Relaxed structures from a DFT study of one Ar atom in hydrogenated amorphous silicon carbide (SiC:H) with 42% H (modelled as Si40C44H60)

They can include metastable forms, forms that only their symmetry keeps from distorting, and reference structures, such as a clean host or a free molecule. Many lattices were held, and may come from another functional. Learned potentials proposed many of the starting structures, and made any amorphous part.

A cell of the film with one added Ar (1 Ar, 44 C, 60 H and 40 Si atoms), relaxed in r2SCAN+rVV10:
145
Lattice="11.5108 0.0147 0.3365 0.017 11.3964 0.351 0.337 0.3487 11.2962" pbc="T T T"
C 2.86 0.787 0.267
H 7.403 1.227 0.349
H 0.669 6.47 0.259
Si 1.094 1.463 0.426
H 10.186 3.813 0.43
H 6.626 8.03 0.522
C 4.158 3.735 0.571
H 8.931 6.181 0.594
H 3.232 4.314 0.66
C 8.01 0.482 0.912
C 11.13 0.324 0.994
Si 10.341 8.07 0.954
H 5.34 10.145 1.089
Si 9.584 1.474 1.222
H 6.954 5.335 1.384
C 9.432 6.561 1.494
H 4.55 3.543 1.574
Si 1.671 8.923 1.686
H 10.185 5.802 1.76
C 1.033 2.525 1.98
H 1.773 3.337 2.012
C 5.24 10.508 2.119
H 1.896 5.712 2.187
Si 3.563 11.432 2.237
Si 6.716 0.154 2.277
H 4.694 6.692 2.251
H 11.56 3.005 2.448
H 6.678 8.437 2.369
C 11.222 8.907 2.425
H 6.2 1.546 2.488
H 7.75 4.252 2.509
C 7.164 5.181 2.451
H 9.62 1.985 2.625
Si 2.302 7.053 2.687
H 8.263 8.989 2.756
H 6.21 5.005 2.941
Si 8.282 6.636 2.922
C 2.751 9.873 2.91
Si 11.013 10.685 2.857
H 3.766 2.259 3.089
C 4.17 7.203 3.075
C 7.464 8.313 3.12
Si 4.417 9.116 3.191
C 3.338 1.265 3.264
H 9.632 10.861 3.357
Si 1.489 1.472 3.528
H 11.389 4.956 3.802
C 0.632 11.172 4.007
H 3.819 0.858 4.162
C 1.226 7.727 4.171
Si 10.869 8.093 4.196
H 4.119 4.813 4.275
H 1.88 5.074 4.28
C 9.378 6.648 4.445
C 7.286 11.008 4.351
Si 1.798 9.693 4.48
H 8.321 11.321 4.497
H 0.612 3.421 4.623
H 6.658 0.221 4.682
H 8.534 3.715 4.748
Si 4.508 6.207 4.666
Si 6.92 9.201 4.713
H 6.488 4.867 4.821
Si 10.449 5.242 4.927
C 5.071 9.246 4.931
C 1.224 2.615 5.04
H 9.996 2.76 5.004
H 9.78 0.43 5.071
H 2.213 3.078 5.177
Si 1.592 6.208 5.182
C 9.478 3.675 5.309
C 6.278 5.811 5.329
H 4.811 8.276 5.386
Ar 5.681 2.614 5.702
H 4.488 0.311 5.788
Si 7.98 6.594 5.796
C 10.591 9.164 5.765
Si 11.006 11.041 5.752
C 3.193 6.605 6.05
H 5.976 5.477 6.336
C 7.57 8.329 6.271
Si 4.392 10.247 6.345
C 11.482 5.923 6.391
C 2.512 9.804 6.381
H 8.258 11.484 6.523
Si 0.593 2.135 6.76
H 3.427 5.864 6.831
Si 9.075 9.158 6.893
Si 11.394 7.785 6.98
Si 2.32 8.035 6.999
C 11.548 0.348 7.05
Si 9.173 3.78 7.141
C 8.427 5.534 7.37
C 8.475 10.906 7.425
H 5.402 7.136 7.506
H 8.139 2.822 7.632
Si 0.268 4.918 7.601
H 1.723 4.611 7.713
H 7.416 5.242 7.715
Si 6.386 8.221 7.726
Si 1.537 10.783 7.84
H 3.799 0.419 7.9
C 5.496 9.852 7.859
H 6.388 1.04 7.983
C 10.809 3.345 7.996
C 10.007 8.077 8.221
H 4.474 3.082 8.414
Si 6.887 11.032 8.429
Si 9.983 11.399 8.408
C 2.855 0.32 8.454
Si 2.183 2.076 8.559
Si 8.876 6.716 8.763
C 2.728 7.786 8.806
H 4.859 9.822 8.755
H 2.568 6.714 8.996
H 3.796 7.965 8.977
C 3.641 3.122 9.13
H 11.504 5.779 9.123
H 3.351 4.176 9.237
C 7.328 7.645 9.278
Si 10.424 9.43 9.432
C 0.658 10.057 9.395
C 9.94 0.883 9.666
Si 10.688 2.608 9.756
H 6.642 6.923 9.753
C 0.923 2.035 9.907
H 9.357 5.942 9.942
Si 1.704 8.699 10.082
C 7.252 10.641 10.203
H 4.808 10.999 10.431
H 11.5 6.989 10.476
Si 7.717 8.886 10.639
Si 3.363 11.196 10.581
H 5.635 1.939 10.653
Si 4.274 2.535 10.834
H 6.398 11.019 10.766
Si 11.606 11.703 10.759
C 0.52 7.559 10.904
Si 8.804 11.218 11.043
C 9.512 9.396 11.096
H 8.904 3.665 11.204
C 9.943 3.324 11.319
H 5.225 4.716 11.344
C 2.779 9.563 11.294
H 3.711 8.99 11.465

A cell of the film with one added Ar (1 Ar, 44 C, 60 H and 40 Si atoms), relaxed in r2SCAN+rVV10:
145
Lattice="11.5108 0.0147 0.3365 0.017 11.3964 0.351 0.337 0.3487 11.2962" pbc="T T T"
C 2.879 0.837 0.282
H 0.7 6.488 0.305
H 7.414 1.235 0.401
Si 1.101 1.458 0.466
H 10.231 3.803 0.473
H 6.641 8.06 0.572
H 8.909 6.233 0.656
H 2.667 4.367 0.849
C 8.029 0.484 0.946
C 11.149 0.312 1.02
Si 10.376 8.092 0.996
H 5.375 10.125 1.129
Si 9.607 1.465 1.258
C 9.475 6.59 1.528
H 7.246 4.896 1.673
H 10.231 5.812 1.72
Si 1.708 8.923 1.731
C 1.014 2.489 2.043
H 1.727 3.32 2.102
Ar 4.865 4.019 2.068
C 5.27 10.502 2.153
Si 6.76 0.121 2.323
H 1.897 5.713 2.279
H 4.723 6.697 2.331
Si 3.598 11.453 2.257
H 11.531 2.941 2.525
H 8.601 4.227 2.543
H 6.531 8.082 2.512
C 11.261 8.902 2.475
H 6.26 1.503 2.595
H 8.065 8.847 2.646
H 9.643 1.959 2.664
C 7.706 4.851 2.666
Si 2.326 7.055 2.751
C 2.779 9.885 2.941
Si 11.041 10.678 2.89
Si 8.415 6.553 3.021
H 3.781 2.228 3.218
C 4.188 7.194 3.155
C 7.399 8.138 3.176
Si 4.439 9.123 3.239
C 3.347 1.234 3.323
H 7.032 4.325 3.333
H 9.659 10.852 3.376
Si 1.499 1.444 3.576
H 11.466 4.96 3.884
C 0.648 11.155 4.05
H 3.805 0.784 4.212
C 1.266 7.737 4.232
Si 10.913 8.096 4.26
H 1.942 5.086 4.367
C 7.349 10.918 4.368
H 4.107 4.81 4.477
C 9.477 6.663 4.535
Si 1.832 9.699 4.519
H 8.387 11.211 4.517
H 0.669 3.423 4.654
Si 6.935 9.127 4.747
H 8.604 3.735 4.805
Si 4.538 6.207 4.758
H 6.462 4.79 4.963
Si 10.53 5.245 5.011
C 5.091 9.255 4.979
H 9.796 0.421 5.099
C 1.249 2.599 5.079
H 10.053 2.77 5.065
H 6.754 11.531 5.064
H 2.25 3.032 5.231
Si 1.646 6.228 5.259
C 9.54 3.687 5.372
C 6.31 5.78 5.403
H 4.781 8.302 5.438
C 10.617 9.16 5.821
Si 11.018 11.029 5.79
H 4.574 0.35 5.853
Si 8.028 6.567 5.857
C 3.236 6.642 6.132
C 7.592 8.297 6.321
H 6.003 5.524 6.432
C 2.546 9.83 6.412
Si 4.432 10.274 6.391
C 11.55 5.927 6.478
H 8.283 11.464 6.553
Si 0.599 2.118 6.785
H 3.461 5.903 6.917
Si 9.095 9.141 6.936
Si 11.431 7.794 7.047
C 11.555 0.336 7.083
Si 2.361 8.069 7.057
Si 9.213 3.776 7.197
C 8.466 5.523 7.436
C 8.496 10.889 7.458
H 5.421 7.129 7.581
H 8.176 2.81 7.664
Si 0.319 4.907 7.679
H 1.772 4.586 7.824
H 7.455 5.229 7.774
Si 6.411 8.212 7.78
H 3.792 0.363 7.926
C 5.524 9.847 7.903
Si 1.539 10.764 7.871
H 6.419 1.039 7.968
C 10.846 3.341 8.042
H 4.607 2.381 8.308
C 10.031 8.074 8.274
Si 9.998 11.393 8.445
C 2.854 0.264 8.484
Si 2.202 2.026 8.532
Si 6.913 11.03 8.457
H 3.88 3.96 8.679
Si 8.906 6.713 8.824
H 4.888 9.82 8.798
C 3.83 2.886 8.89
C 2.769 7.817 8.86
H 2.606 6.744 9.043
H 3.837 7.992 9.033
H 11.536 5.75 9.21
C 7.356 7.645 9.334
C 0.668 10.053 9.435
Si 10.437 9.431 9.481
C 9.968 0.888 9.697
Si 10.727 2.606 9.793
H 6.671 6.925 9.814
C 0.97 2.036 9.93
H 9.388 5.947 10.007
Si 1.74 8.722 10.131
C 7.277 10.655 10.234
H 2.338 4.511 10.525
H 11.544 7.015 10.515
H 4.837 11.062 10.458
Si 3.387 11.225 10.617
H 3.959 5.173 10.738
Si 7.739 8.898 10.687
Si 4.036 2.745 10.769
H 6.424 11.028 10.802
Si 11.634 11.7 10.786
C 0.558 7.58 10.949
H 5.488 2.71 11.114
C 3.25 4.429 11.13
C 9.533 9.411 11.146
Si 8.829 11.229 11.076
H 8.949 3.668 11.24
C 2.816 9.589 11.343
C 9.984 3.319 11.359
H 3.748 9.013 11.504

A cell of the film (44 C, 60 H and 40 Si atoms), relaxed in r2SCAN+rVV10:
144
Lattice="11.5108 0.0147 0.3365 0.017 11.3964 0.351 0.337 0.3487 11.2962" pbc="T T T"
C 2.865 0.781 0.285
H 0.667 6.465 0.281
H 7.407 1.224 0.369
Si 1.098 1.455 0.445
H 10.193 3.805 0.449
H 6.618 8.043 0.534
C 4.118 3.748 0.576
H 3.178 4.305 0.646
H 8.917 6.18 0.616
C 8.014 0.477 0.929
C 11.134 0.315 1.012
Si 10.338 8.063 0.973
H 5.345 10.138 1.106
Si 9.589 1.467 1.241
H 6.894 5.367 1.436
C 9.426 6.556 1.513
H 4.5 3.579 1.587
Si 1.677 8.911 1.706
H 10.176 5.792 1.772
C 1.034 2.516 2
H 1.771 3.331 2.032
C 5.246 10.5 2.136
H 1.905 5.702 2.214
Si 6.72 0.148 2.295
H 4.704 6.682 2.281
Si 3.57 11.425 2.256
H 6.694 8.442 2.383
C 11.227 8.896 2.443
H 6.202 1.539 2.501
H 11.56 2.992 2.468
H 7.76 4.26 2.485
C 7.159 5.181 2.487
H 9.626 1.976 2.643
Si 2.312 7.044 2.712
H 8.279 8.983 2.789
Si 8.283 6.63 2.948
C 2.758 9.864 2.927
Si 11.018 10.676 2.874
H 6.234 4.976 3.019
H 3.765 2.257 3.094
C 4.181 7.191 3.107
C 7.471 8.311 3.142
Si 4.424 9.108 3.212
C 3.344 1.262 3.28
H 9.638 10.851 3.375
Si 1.495 1.464 3.547
H 11.398 4.956 3.821
C 0.638 11.164 4.024
H 3.834 0.869 4.179
C 1.232 7.722 4.193
Si 10.874 8.085 4.216
H 4.11 4.789 4.3
H 1.884 5.068 4.305
C 7.292 11.007 4.371
C 9.378 6.636 4.468
Si 1.805 9.688 4.498
H 8.329 11.314 4.51
H 0.619 3.413 4.641
H 6.671 0.23 4.701
Si 4.511 6.179 4.695
Si 6.922 9.198 4.733
H 8.548 3.704 4.761
H 6.46 4.772 4.942
Si 10.457 5.235 4.946
H 10.009 2.753 5.026
C 5.074 9.252 4.951
H 9.786 0.424 5.086
C 1.228 2.606 5.059
H 2.218 3.068 5.197
Si 1.596 6.204 5.206
C 9.489 3.668 5.326
C 6.27 5.757 5.386
H 4.804 8.286 5.409
H 4.526 0.34 5.818
Si 7.977 6.568 5.821
C 10.592 9.156 5.782
Si 11.01 11.033 5.769
C 3.198 6.599 6.074
C 7.567 8.31 6.287
H 5.96 5.503 6.413
C 11.487 5.919 6.413
C 2.523 9.809 6.398
Si 4.404 10.264 6.362
H 8.269 11.469 6.534
Si 0.597 2.127 6.778
H 3.426 5.861 6.861
Si 9.075 9.143 6.908
Si 11.4 7.781 6.999
Si 2.331 8.037 7.016
C 11.551 0.34 7.067
Si 9.177 3.769 7.158
C 8.435 5.522 7.399
C 8.481 10.892 7.437
H 5.392 7.141 7.534
H 8.137 2.81 7.633
Si 0.268 4.911 7.622
H 1.723 4.606 7.74
H 7.427 5.229 7.748
Si 6.386 8.219 7.745
H 3.8 0.412 7.922
C 5.501 9.854 7.875
Si 1.539 10.777 7.859
H 6.393 1.044 7.952
C 10.812 3.335 8.014
C 10.011 8.071 8.239
H 4.486 3.041 8.419
Si 6.892 11.034 8.435
Si 9.987 11.391 8.424
C 2.856 0.311 8.475
Si 2.187 2.067 8.577
Si 8.881 6.711 8.785
C 2.731 7.783 8.825
H 4.865 9.825 8.77
H 2.57 6.71 9.01
H 3.799 7.962 9.001
C 3.654 3.104 9.136
H 11.498 5.769 9.146
H 3.379 4.163 9.228
C 7.33 7.643 9.295
C 0.66 10.05 9.414
Si 10.425 9.424 9.451
C 9.944 0.877 9.681
Si 10.692 2.602 9.774
H 6.644 6.923 9.773
C 0.928 2.029 9.926
H 9.358 5.944 9.97
Si 1.705 8.693 10.102
C 7.255 10.648 10.211
H 11.503 6.981 10.495
H 4.811 10.991 10.45
Si 3.366 11.188 10.601
H 5.644 1.954 10.694
Si 7.716 8.89 10.651
H 6.402 11.023 10.778
Si 11.61 11.697 10.776
Si 4.274 2.534 10.852
C 0.519 7.552 10.924
C 9.512 9.393 11.114
Si 8.807 11.217 11.059
H 8.91 3.659 11.224
C 9.949 3.317 11.338
C 2.782 9.554 11.314
H 5.176 4.741 11.35
H 3.714 8.98 11.482

A cell of the film with one added Ar (1 Ar, 44 C, 60 H and 40 Si atoms), relaxed in r2SCAN+rVV10:
145
Lattice="11.2553 -0.079 0.1815 -0.0796 11.4437 -0.0946 0.1815 -0.0948 11.2771" pbc="T T T"
C 0.774 2.983 0.067
Si 0.381 6.771 0.055
H 6.074 7.755 0.121
C 6.608 2.81 0.385
C 1.989 5.885 0.36
C 1.676 0.084 0.623
H 9.568 5.555 0.59
H 1.753 8.843 0.699
H 3.24 3.557 0.895
Si 7.883 1.575 1.02
Si 1.896 4.172 1.002
H 2.69 6.453 0.98
H 4.324 9.975 1.02
C 9.355 2.801 1.102
H 4.437 1.68 1.224
H 6.374 3.497 1.214
Si 8.819 7.975 1.178
Si 10.999 11.244 1.22
H 7.592 5.778 1.339
Si 10.991 2.035 1.581
C 10.68 7.633 1.571
C 8.019 9.672 1.641
H 8.972 3.661 1.669
H 6.956 9.42 1.775
H 11.2 8.528 1.919
C 7.812 6.616 2.015
C 4.176 1.408 2.249
Si 2.358 0.733 2.274
H 6.848 6.996 2.368
H 10.662 6.95 2.434
H 5.391 10.368 2.518
C 7.391 0.95 2.788
C 0.854 1.852 2.842
H 4.007 4.183 2.788
C 1.463 4.625 2.797
H 0.413 4.972 2.773
H 8.338 6.213 2.89
C 10.422 10.792 3.002
Si 5.531 0.338 3.054
H 2.064 5.497 3.069
Si 8.481 10.88 3.05
Ar 3.848 7.852 3.329
Si 4.279 2.88 3.441
H 8.547 3.408 3.553
H 9.65 8.146 3.841
H 2.097 10.07 3.799
C 2.004 11.16 3.779
Si 1.424 3.171 3.937
Si 0.352 0.504 4.021
Si 7.531 2.409 3.968
C 5.852 3.11 4.372
H 6.065 5.878 4.372
Si 10.135 9.452 4.354
H 6.963 8.196 4.643
C 2.981 2.454 4.719
C 5.016 0.313 4.885
C 8.62 10.392 4.888
Si 3.141 0.573 5.138
H 9.778 4.685 5.125
H 3.278 5.419 5.147
H 5.2 10.769 5.173
Si 5.719 4.75 5.274
H 0.862 8.577 5.388
Si 5.845 1.781 5.736
C 7.793 1.85 5.742
Si 7.598 9.064 5.677
Si 0.078 3.081 5.766
H 10.209 6.636 5.816
C 10.95 1.071 5.945
C 3.933 4.969 5.907
C 11.183 9.003 5.852
Si 9.086 0.482 6.114
C 9.871 4.156 6.08
H 0.2 9.986 6.226
Si 3.224 3.279 6.349
H 4.395 8.297 6.564
Si 8.26 3.444 6.663
H 3.991 5.694 6.725
H 6.209 10.946 6.662
C 6.799 4.736 6.816
H 10.142 4.915 6.822
Si 10.193 7.696 6.854
H 2.49 8.977 6.93
C 6.545 9.938 6.851
C 2.556 0.25 6.958
C 1.456 3.071 7.116
C 4.77 2.353 7.187
C 8.391 8.091 7.152
Si 1.012 1.215 7.291
H 2.787 7.135 7.533
Si 5.226 8.982 7.587
Si 7.285 6.484 7.748
C 8.753 0.035 7.91
H 0.163 6.09 7.866
Si 2.615 10.086 7.892
H 8.643 2.93 8.002
H 1.237 3.608 8.049
Si 3.962 0.863 8.078
Si 5.767 3.681 8.106
Si 7.856 9.839 8.135
H 7.904 0.679 8.205
H 2.353 5.728 8.436
C 10.957 6.947 8.418
C 4.379 10.476 8.425
H 10.458 9.77 8.454
H 9.566 0.328 8.563
C 2.709 6.764 8.562
H 8.383 4.471 8.748
C 5.907 7.514 8.653
H 6.743 2.901 8.907
C 0.481 0.846 9.08
C 8.186 5.491 9.069
H 3.002 2.661 9.191
Si 4.449 6.521 9.326
Si 1.18 7.688 9.273
C 4.793 4.682 9.357
C 1.576 9.548 9.391
H 10.826 1.348 9.452
H 3.814 4.216 9.495
Si 11.242 10.442 9.524
C 3.291 1.696 9.633
H 10.14 3.062 9.597
Si 9.663 6.342 9.707
C 7.15 9.942 9.943
H 7.552 5.41 9.966
Si 5.337 10.575 10.035
H 9.268 8.6 10.102
Si 6.991 8.106 10.189
H 4.098 1.942 10.329
H 5.309 4.496 10.312
H 5.542 0.548 10.524
Si 1.692 1.361 10.513
H 2.607 5.749 10.641
C 8.794 7.733 10.557
H 4.364 6.882 10.753
H 7.279 3.301 10.879
Si 10.569 3.512 10.948
C 10.479 5.346 11.052
H 4.439 8.59 11.128
Si 2.417 9.848 11.092
C 10.253 10.341 11.092
C 4.269 9.667 11.247
H 5.855 2.338 11.255
H 10.405 9.279 11.308
Si 8.364 10.647 11.31

A cell of the film with one added Ar (1 Ar, 44 C, 60 H and 40 Si atoms), relaxed in r2SCAN+rVV10:
145
Lattice="11.2553 -0.079 0.1815 -0.0796 11.4437 -0.0946 0.1815 -0.0948 11.2771" pbc="T T T"
C 0.815 2.973 0.049
Si 0.424 6.76 0.036
H 6.12 7.745 0.105
C 2.031 5.874 0.341
C 6.653 2.804 0.368
C 1.716 0.073 0.605
H 9.606 5.544 0.571
H 1.804 8.831 0.679
H 3.281 3.545 0.878
Si 7.924 1.565 1.002
Si 1.938 4.161 0.984
H 2.731 6.442 0.962
H 4.367 9.986 1
C 9.396 2.79 1.083
H 4.479 1.669 1.208
H 6.454 3.518 1.182
Si 8.865 7.965 1.157
Si 11.04 11.233 1.2
H 7.562 5.811 1.283
Si 11.032 2.024 1.563
H 9.011 3.65 1.648
C 10.727 7.627 1.551
C 8.061 9.661 1.621
H -0.007 8.604 1.71
H 6.998 9.407 1.754
C 7.863 6.597 1.989
C 4.217 1.397 2.232
Si 2.4 0.722 2.256
H 6.945 6.993 2.433
H 10.712 6.95 2.418
H 5.435 10.359 2.5
C 7.433 0.939 2.771
C 0.896 1.84 2.824
H 4.051 4.172 2.77
C 1.503 4.614 2.779
H 0.453 4.959 2.754
H 8.43 6.121 2.799
Si 5.573 0.327 3.037
C 10.463 10.781 2.983
Si 8.523 10.869 3.031
H 2.103 5.488 3.053
Ar 4.046 7.812 3.205
Si 4.322 2.868 3.422
H 8.592 3.396 3.538
H 9.687 8.132 3.822
H 2.144 10.056 3.779
C 2.047 11.146 3.76
Si 1.464 3.16 3.918
Si 0.394 0.491 4.002
Si 7.574 2.398 3.951
Si 10.176 9.438 4.333
C 5.894 3.098 4.354
H 6.116 5.865 4.357
H 7.008 8.181 4.627
C 3.023 2.442 4.7
C 5.057 0.301 4.867
C 8.663 10.38 4.869
Si 3.182 0.562 5.119
H 9.819 4.677 5.117
H 3.323 5.41 5.128
H 5.24 10.757 5.155
Si 5.763 4.737 5.257
H 0.9 8.553 5.361
Si 5.887 1.77 5.718
C 7.834 1.837 5.725
Si 0.12 3.068 5.748
Si 7.641 9.052 5.659
H 10.246 6.622 5.799
C 11.224 8.986 5.829
C 10.992 1.059 5.926
C 3.977 4.959 5.888
Si 9.129 0.469 6.096
C 9.913 4.143 6.069
H 0.25 9.967 6.201
Si 3.266 3.268 6.33
H 4.438 8.285 6.545
Si 8.301 3.43 6.648
H 6.251 10.934 6.642
H 4.034 5.683 6.707
C 6.841 4.724 6.8
H 10.184 4.897 6.815
Si 10.234 7.683 6.835
C 6.587 9.926 6.832
C 2.598 0.239 6.939
H 2.531 8.966 6.91
C 1.499 3.059 7.097
C 8.432 8.08 7.135
C 4.811 2.342 7.169
Si 1.054 1.203 7.272
H 2.829 7.124 7.514
Si 5.268 8.97 7.568
Si 7.327 6.471 7.732
H 0.207 6.078 7.847
C 8.795 0.023 7.892
Si 2.656 10.075 7.873
H 8.68 2.915 7.988
H 1.278 3.596 8.03
Si 4.003 0.852 8.059
Si 5.807 3.669 8.089
Si 7.898 9.827 8.116
H 7.946 0.667 8.185
H 2.395 5.717 8.417
C 10.999 6.935 8.399
H 10.503 9.76 8.432
C 4.422 10.465 8.405
H 9.608 0.317 8.546
C 2.751 6.754 8.543
C 5.948 7.502 8.636
H 8.425 4.459 8.731
H 6.781 2.889 8.889
C 0.523 0.836 9.061
C 8.228 5.479 9.053
H 3.044 2.649 9.173
C 4.833 4.672 9.341
Si 4.491 6.511 9.309
Si 1.222 7.677 9.254
H 10.867 1.337 9.433
C 1.619 9.537 9.372
H 3.853 4.206 9.478
Si 11.285 10.431 9.504
C 3.332 1.684 9.615
H 10.183 3.054 9.578
Si 9.706 6.331 9.689
C 7.193 9.932 9.923
H 7.596 5.398 9.951
Si 5.382 10.57 10.012
H 9.311 8.59 10.079
Si 7.034 8.095 10.171
H 4.138 1.929 10.311
H 5.349 4.485 10.295
H 5.594 0.546 10.49
Si 1.733 1.351 10.495
C 8.838 7.723 10.536
H 2.65 5.737 10.623
H 4.403 6.876 10.734
H 7.314 3.261 10.831
Si 10.611 3.502 10.931
C 10.521 5.336 11.036
H 4.491 8.592 11.119
Si 2.461 9.839 11.073
C 10.294 10.332 11.072
C 4.314 9.669 11.229
H 5.883 2.339 11.27
H 10.447 9.269 11.288
Si 8.405 10.638 11.291

A cell of the film with one added Ar (1 Ar, 44 C, 60 H and 40 Si atoms), relaxed in r2SCAN+rVV10:
145
Lattice="11.2553 -0.079 0.1815 -0.0796 11.4437 -0.0946 0.1815 -0.0948 11.2771" pbc="T T T"
C 0.792 2.999 0.046
Si 0.371 6.786 0.011
C 1.985 5.911 0.328
C 6.599 2.836 0.401
C 1.673 0.091 0.594
H 9.561 5.565 0.558
H 1.786 8.848 0.667
H 3.305 3.589 0.763
Si 1.957 4.181 0.945
Si 7.872 1.576 0.991
H 2.674 6.489 0.953
H 4.332 10.049 0.983
C 9.356 2.795 1.06
Si 8.787 7.995 1.111
H 4.454 1.643 1.194
H 6.383 3.507 1.248
Si 10.997 11.259 1.182
C 10.661 7.698 1.484
Si 10.999 2.05 1.556
H 8.966 3.659 1.614
C 8.015 9.688 1.585
H 7.819 5.692 1.652
H 6.621 6.98 1.664
H 11.152 8.639 1.741
H 6.948 9.451 1.724
C 7.653 6.739 1.931
Si 2.36 0.733 2.244
C 4.185 1.374 2.217
H 10.721 7.106 2.4
H 5.368 10.316 2.532
H 4.093 4.13 2.704
H 0.707 5.182 2.743
C 7.377 0.914 2.755
C 0.858 1.87 2.82
C 1.653 4.632 2.764
Si 5.528 0.297 3.032
H 2.416 5.372 3.022
H 7.716 6.817 3.017
C 10.427 10.804 2.967
Si 8.485 10.871 3.009
Si 4.307 2.848 3.404
H 8.585 3.267 3.485
Ar 9.729 5.339 3.629
C 2.006 11.158 3.744
H 9.671 8.151 3.799
H 2.096 10.067 3.755
Si 7.537 2.356 3.943
Si 1.442 3.193 3.903
Si 0.36 0.513 3.992
Si 10.151 9.455 4.317
C 5.871 3.083 4.351
H 6.097 5.855 4.352
H 6.963 8.201 4.609
C 2.992 2.446 4.684
C 5.019 0.299 4.864
C 8.636 10.385 4.85
Si 3.145 0.565 5.106
H 3.3 5.402 5.116
Si 5.742 4.724 5.25
H 5.19 10.753 5.154
H 0.863 8.562 5.36
Si 7.607 9.063 5.641
Si 5.861 1.761 5.718
C 7.813 1.829 5.718
Si 0.111 3.083 5.78
H 10.238 6.639 5.812
C 11.19 9.001 5.82
C 10.974 1.072 5.916
C 3.957 4.954 5.875
H 9.978 5.011 5.973
Si 9.11 0.471 6.08
H 0.221 9.983 6.189
Si 3.257 3.261 6.315
C 9.954 4.074 6.522
H 4.397 8.33 6.483
H 6.232 10.957 6.618
Si 8.24 3.38 6.729
H 4.014 5.68 6.692
C 6.802 4.71 6.805
Si 10.194 7.706 6.835
C 6.558 9.947 6.809
C 2.565 0.236 6.923
H 2.485 8.97 6.904
C 1.52 3.048 7.09
C 8.389 8.082 7.115
C 4.787 2.336 7.162
Si 1.037 1.209 7.264
H 2.754 7.15 7.467
Si 5.227 8.991 7.523
H 10.21 4.339 7.557
Si 7.279 6.467 7.716
H 0.157 6.111 7.822
C 8.778 0.02 7.872
Si 2.618 10.08 7.86
Si 3.967 0.854 8.045
H 1.289 3.607 8.006
H 8.407 2.789 8.079
Si 5.733 3.685 8.101
Si 7.863 9.838 8.092
H 7.93 0.664 8.164
H 2.334 5.745 8.378
C 10.947 6.957 8.393
H 10.478 9.779 8.414
C 4.386 10.47 8.38
H 9.586 0.312 8.532
C 2.686 6.783 8.498
C 5.895 7.517 8.582
H 8.312 4.444 8.785
C 0.492 0.857 9.049
H 6.646 2.936 8.986
C 8.156 5.484 9.067
H 3.022 2.654 9.164
Si 1.172 7.7 9.235
C 4.716 4.706 9.301
Si 4.424 6.549 9.262
H 10.835 1.359 9.411
H 3.715 4.273 9.38
C 1.58 9.557 9.364
Si 11.25 10.455 9.49
C 3.3 1.687 9.604
H 10.167 3.072 9.56
Si 9.65 6.34 9.671
C 7.152 9.957 9.889
H 7.531 5.455 9.974
H 9.262 8.606 10.044
Si 5.349 10.597 9.981
Si 6.978 8.122 10.11
H 4.112 1.925 10.296
H 5.179 4.487 10.275
H 5.574 0.578 10.436
Si 1.7 1.369 10.485
C 8.775 7.742 10.495
H 2.606 5.801 10.611
H 4.334 6.937 10.681
H 7.262 3.342 10.901
Si 10.582 3.52 10.918
C 10.474 5.354 11.022
C 10.247 10.365 11.048
H 4.469 8.641 11.118
Si 2.427 9.862 11.06
C 4.282 9.718 11.215
H 5.835 2.382 11.277
H 6.206 7.694 11.29
H 10.389 9.301 11.259
Si 8.358 10.664 11.261
